Tetragonal NbSF2 from first principles

The formula and the starting structure were drawn at random, so another structure may well be more stable.

How was it computed?
VASP relaxed the cell in PBEsol, with PBE PAW potentials (F, S, Nb_sv), a 520 eV cutoff, Gaussian smearing of 0.1 eV. A copy was also relaxed with the machine-learned potential SevenNet-l3i5.

Computing times, on virtual CPUs of a shared server
Method | k-points | One run
PBEsol (VASP) | 9×9×8 | not given
MS2 (GPAW) | 9×9×8 | 2.9 min on 2 CPUs
SevenNet-l3i5 | n/a | 1.3 s on 1 CPU
One run is the wall time to compute the 4-atom cell from scratch, at fixed geometry with those k-points, plus any analysis of its bands, orbitals and charges, which differs between methods.

The density of states is a broadened average over interpolated bands, and can be 20% or more from the value at the Fermi level itself. PBEsol: This metal's phonons change too much with the k-mesh or smearing to give. The formation energy's elemental references include the S8 molecule. The Fermi velocity is from interpolated bands, which at times puts it 10 to 20% too low.

What does the calculation predict?
Property | PBEsol | SevenNet-l3i5
Formation energy (eV/atom) | −2.062 | −2.019
Volume per atom (Å³) | 19.19 | 20.39
Bulk modulus (GPa) | 110 | 96
Density of states at E_F (states/eV per atom) | 0.46 | n/a
Shear modulus (GPa) | 46 | 39
Debye temperature from elasticity (K) | 450 | 419
Mean Fermi velocity (10⁵ m/s) | 5.0 | n/a

It has no band gap in PBEsol, and the states at the Fermi level are mainly Nb d.

What is known of its stability?
At 0 K, PBEsol finds no imaginary vibration at the zone centre, though SevenNet-l3i5 finds it unstable, with imaginary vibration in a supercell of 32 atoms (down to 35i cm⁻¹).

Where are the atoms?
The crystal is tetragonal (P4/mmm). Its primitive cell in fractional coordinates:
a, b, c = 4.052, 4.052, 4.677 Å; α, β, γ = 90°, 90°, 90°
F 0.5 0 0.5
F 0 0.5 0.5
S 0.5 0.5 0
Nb 0.5 0.5 0.5